Relaxed structures: P63mc AlN(11-20) on P-3m1 SrMg2Bi2(0001)

3 cells of AlN(11-20) on 4 of SrMg2Bi2(0001), with [0001] along [11-20]; the film is strained by +3.1% and −3.5% in the plane and +0.2% along its normal. The learned potential PET-MAD placed the film on the substrate, for up to three pairs of terminations. DFT then relaxed up to 6 Å on each side of the interface, with the rest of the substrate held and the rest of the film rigid, and the same atoms of each slab alone.

The interface (72 Al, 24 Bi, 24 Mg, 72 N and 12 Sr atoms), relaxed in r2SCAN+rVV10:
204
Lattice="4.7958 0 0 0 16.6132 0 0 0 53.76" pbc="T T F"
Mg 2.395 1.388 6.565
Mg 4.793 5.541 6.565
Mg 2.395 9.694 6.565
Mg 4.793 13.848 6.565
Bi 0 2.771 7.137
Bi 2.398 6.924 7.137
Bi 0 11.077 7.137
Bi 2.398 15.231 7.137
Sr 0.004 0.002 9.266
Sr 2.402 4.156 9.266
Sr 0.004 8.309 9.266
Sr 2.402 12.462 9.266
Bi 2.398 1.384 11.295
Bi 0 5.538 11.295
Bi 2.398 9.691 11.295
Bi 0 13.844 11.295
Mg 0 2.769 12.256
Mg 2.398 6.922 12.256
Mg 0 11.075 12.256
Mg 2.398 15.229 12.256
Mg 2.398 1.384 14.246
Mg 0 5.538 14.246
Mg 2.398 9.691 14.246
Mg 0 13.844 14.246
Bi 0 2.769 15.207
Bi 2.398 6.922 15.207
Bi 0 11.075 15.207
Bi 2.398 15.229 15.207
Sr 0 0 17.221
Sr 2.398 4.153 17.221
Sr 0 8.307 17.221
Sr 2.398 12.46 17.221
Bi 2.398 1.384 19.234
Bi 0 5.538 19.234
Bi 2.398 9.691 19.234
Bi 0 13.844 19.234
Mg 0 2.769 20.195
Mg 2.398 6.922 20.195
Mg 0 11.075 20.195
Mg 2.398 15.229 20.195
Mg 2.398 1.384 22.185
Mg 0 5.538 22.185
Mg 2.398 9.691 22.185
Mg 0 13.844 22.185
Bi 0 2.769 23.146
Bi 2.398 6.922 23.146
Bi 0 11.075 23.146
Bi 2.398 15.229 23.146
Sr 2.372 12.519 25.111
Sr 4.62 16.571 25.144
Sr 2.376 4.265 25.21
Sr 0.207 8.262 25.211
Bi 3.023 9.956 27.14
Bi 1.812 1.563 27.198
Bi 4.697 13.73 27.189
Bi 0.189 5.588 27.581
Mg 1.848 15.49 28.033
Mg 4.147 2.638 28.088
Mg 2.945 7.291 28.306
Mg 0.683 10.936 28.349
N 4.026 2.627 30.137
N 3.655 8.064 30.146
Al 3.09 9.835 30.122
N 1.234 9.911 30.129
N 1.521 15.428 30.119
Al 1.073 2.661 30.233
Al 3.408 4.386 30.235
Al 0.825 13.685 30.188
N 1.619 4.365 30.277
Al 0.677 8.151 30.255
N 3.832 13.611 30.312
Al 3.298 15.279 30.428
Al 3.41 1.65 31.628
N 3.718 10.816 31.643
Al 0.976 16.405 31.64
N 1.529 1.59 31.68
Al 0.959 5.319 31.687
N 3.883 5.374 31.735
Al 3.247 7.147 31.704
N 1.37 7.171 31.688
Al 0.804 10.848 31.68
N 1.381 12.649 31.679
Al 3.256 12.646 31.718
N 3.896 16.432 31.711
Al 0.96 2.56 33.238
N 3.87 2.563 33.232
N 1.363 9.917 33.244
Al 3.246 9.911 33.239
Al 0.888 13.618 33.24
N 1.442 15.449 33.227
N 1.454 4.389 33.278
Al 3.334 4.39 33.253
Al 0.861 8.091 33.265
N 3.777 8.095 33.256
N 3.802 13.618 33.283
Al 3.328 15.455 33.277
N 1.442 1.609 34.797
Al 3.327 1.624 34.786
Al 0.908 5.32 34.808
N 3.824 5.331 34.814
N 1.41 7.149 34.803
Al 3.292 7.15 34.808
Al 0.882 10.856 34.801
N 3.794 10.857 34.791
N 1.407 12.68 34.802
Al 3.288 12.685 34.816
Al 0.923 16.396 34.79
N 3.835 16.406 34.809
Al 0.905 2.551 36.355
N 3.818 2.557 36.355
N 1.419 4.378 36.356
Al 3.302 4.384 36.356
Al 0.905 8.089 36.355
N 3.818 8.095 36.355
N 1.419 9.916 36.356
Al 3.302 9.922 36.356
Al 0.905 13.626 36.355
N 3.818 13.632 36.355
N 1.419 15.453 36.356
Al 3.302 15.46 36.356
N 1.419 1.609 37.91
Al 3.302 1.615 37.91
Al 0.905 5.32 37.91
N 3.818 5.326 37.91
N 1.419 7.147 37.91
Al 3.302 7.153 37.91
Al 0.905 10.858 37.91
N 3.818 10.864 37.91
N 1.419 12.684 37.91
Al 3.302 12.691 37.91
Al 0.905 16.395 37.91
N 3.818 16.401 37.91
Al 0.905 2.551 39.465
N 3.818 2.557 39.465
N 1.419 4.378 39.465
Al 3.302 4.384 39.465
Al 0.905 8.089 39.465
N 3.818 8.095 39.465
N 1.419 9.916 39.465
Al 3.302 9.922 39.465
Al 0.905 13.626 39.465
N 3.818 13.632 39.465
N 1.419 15.453 39.465
Al 3.302 15.46 39.465
N 1.419 1.609 41.02
Al 3.302 1.615 41.02
Al 0.905 5.32 41.02
N 3.818 5.326 41.02
N 1.419 7.147 41.02
Al 3.302 7.153 41.02
Al 0.905 10.858 41.02
N 3.818 10.864 41.02
N 1.419 12.684 41.02
Al 3.302 12.691 41.02
Al 0.905 16.395 41.02
N 3.818 16.401 41.02
Al 0.905 2.552 42.569
N 3.819 2.559 42.569
N 1.421 4.376 42.569
Al 3.303 4.383 42.569
Al 0.905 8.09 42.569
N 3.819 8.097 42.569
N 1.421 9.914 42.569
Al 3.303 9.921 42.569
Al 0.905 13.627 42.569
N 3.819 13.634 42.569
N 1.421 15.452 42.569
Al 3.303 15.458 42.569
N 1.417 1.617 44.127
Al 3.304 1.612 44.105
Al 0.905 5.324 44.105
N 3.814 5.318 44.127
Al 3.304 7.15 44.105
N 1.417 7.155 44.127
Al 0.905 10.861 44.105
N 3.814 10.855 44.127
N 1.417 12.693 44.127
Al 3.304 12.687 44.105
Al 0.905 16.399 44.105
N 3.814 16.393 44.127
Al 0.912 2.562 45.718
N 3.826 2.557 45.681
N 1.428 4.379 45.681
Al 3.309 4.373 45.72
Al 0.912 8.1 45.718
N 3.826 8.094 45.681
N 1.428 9.917 45.681
Al 3.309 9.911 45.72
Al 0.912 13.638 45.718
N 3.826 13.632 45.681
Al 3.309 15.449 45.72
N 1.428 15.455 45.681
Al 3.219 1.452 47.037
Al 0.822 5.482 47.039
Al 3.219 6.99 47.037
Al 0.822 11.02 47.039
Al 3.219 12.528 47.037
Al 0.822 16.558 47.039
N 1.454 1.616 47.211
N 3.853 5.319 47.21
N 1.454 7.154 47.211
N 3.853 10.857 47.21
N 1.454 12.691 47.211
N 3.853 16.395 47.21

The strained slab of P63mc AlN(11-20) alone (72 Al and 72 N atoms), relaxed in r2SCAN+rVV10:
144
Lattice="4.7958 0 0 0 16.6132 0 0 0 30.24" pbc="T T F"
N 3.852 2.578 6.589
N 1.454 4.41 6.589
N 3.853 8.116 6.589
N 1.455 9.948 6.589
N 3.853 13.654 6.589
N 1.454 15.486 6.589
Al 0.824 2.734 6.759
Al 3.222 4.254 6.759
Al 0.825 8.272 6.759
Al 3.223 9.792 6.759
Al 0.825 13.81 6.759
Al 3.223 15.33 6.759
N 1.432 1.635 8.124
Al 3.312 1.632 8.083
Al 0.914 5.356 8.083
N 3.83 5.354 8.124
N 1.432 7.173 8.124
Al 3.312 7.17 8.083
Al 0.914 10.895 8.083
N 3.83 10.891 8.125
N 1.432 12.711 8.125
Al 3.312 12.708 8.083
Al 0.914 16.432 8.083
N 3.83 16.429 8.125
Al 0.907 2.581 9.694
N 3.818 2.577 9.679
N 1.421 4.412 9.679
Al 3.305 4.408 9.695
Al 0.908 8.119 9.694
N 3.819 8.114 9.679
Al 3.305 9.946 9.694
N 1.42 9.95 9.679
Al 0.907 13.656 9.695
N 3.818 13.652 9.679
N 1.421 15.488 9.679
Al 3.305 15.483 9.694
N 1.423 1.635 11.238
Al 3.306 1.642 11.233
Al 0.908 5.346 11.232
N 3.821 5.355 11.238
N 1.423 7.172 11.238
Al 3.306 7.18 11.232
Al 0.908 10.884 11.233
N 3.821 10.892 11.238
N 1.423 12.71 11.238
Al 3.306 12.718 11.233
Al 0.908 16.422 11.232
N 3.821 16.43 11.238
Al 0.908 2.578 12.788
N 3.821 2.584 12.788
N 1.422 4.405 12.789
Al 3.305 4.411 12.788
Al 0.908 8.116 12.788
N 3.821 8.122 12.788
N 1.422 9.943 12.789
Al 3.305 9.949 12.788
Al 0.908 13.653 12.788
N 3.821 13.66 12.788
N 1.422 15.48 12.789
Al 3.305 15.487 12.788
N 1.422 1.636 14.343
Al 3.305 1.642 14.343
Al 0.908 5.347 14.343
N 3.821 5.353 14.343
N 1.422 7.174 14.343
Al 3.305 7.18 14.343
Al 0.908 10.885 14.343
N 3.821 10.891 14.343
N 1.422 12.712 14.343
Al 3.305 12.718 14.343
Al 0.908 16.422 14.343
N 3.821 16.428 14.343
Al 0.908 2.578 15.898
N 3.821 2.584 15.898
N 1.422 4.405 15.898
Al 3.305 4.411 15.898
Al 0.908 8.116 15.898
N 3.821 8.122 15.898
N 1.422 9.943 15.898
Al 3.305 9.949 15.898
Al 0.908 13.653 15.898
N 3.821 13.66 15.898
N 1.422 15.48 15.898
Al 3.305 15.487 15.898
N 1.422 1.636 17.453
Al 3.305 1.642 17.453
Al 0.908 5.347 17.452
N 3.821 5.353 17.452
N 1.422 7.174 17.453
Al 3.305 7.18 17.453
Al 0.908 10.885 17.452
N 3.821 10.891 17.452
N 1.422 12.712 17.453
Al 3.305 12.718 17.453
Al 0.908 16.422 17.452
N 3.821 16.428 17.452
Al 0.908 2.579 19.002
N 3.822 2.586 19.002
N 1.424 4.403 19.002
Al 3.306 4.41 19.002
Al 0.908 8.117 19.002
N 3.822 8.124 19.002
N 1.424 9.941 19.002
Al 3.306 9.948 19.002
Al 0.908 13.655 19.002
N 3.822 13.662 19.002
N 1.424 15.479 19.002
Al 3.306 15.486 19.002
Al 3.307 1.639 20.538
Al 0.908 5.351 20.538
Al 3.307 7.177 20.538
Al 0.908 10.889 20.538
Al 3.307 12.714 20.538
Al 0.908 16.426 20.538
N 1.42 1.644 20.56
N 3.817 5.345 20.56
N 1.42 7.182 20.56
N 3.817 10.883 20.56
N 1.42 12.72 20.56
N 3.817 16.42 20.56
N 3.829 2.584 22.114
N 1.431 4.406 22.114
N 3.829 8.121 22.114
N 1.431 9.944 22.114
N 3.829 13.659 22.114
N 1.431 15.482 22.114
Al 0.915 2.589 22.151
Al 3.312 4.4 22.153
Al 0.915 8.127 22.151
Al 3.312 9.938 22.153
Al 0.915 13.665 22.151
Al 3.312 15.476 22.153
Al 3.222 1.479 23.47
Al 0.825 5.509 23.472
Al 3.222 7.017 23.47
Al 0.825 11.047 23.472
Al 3.222 12.555 23.47
Al 0.825 16.585 23.472
N 1.457 1.643 23.643
N 3.856 5.346 23.643
N 1.457 7.181 23.643
N 3.856 10.884 23.643
N 1.457 12.718 23.643
N 3.856 16.422 23.643
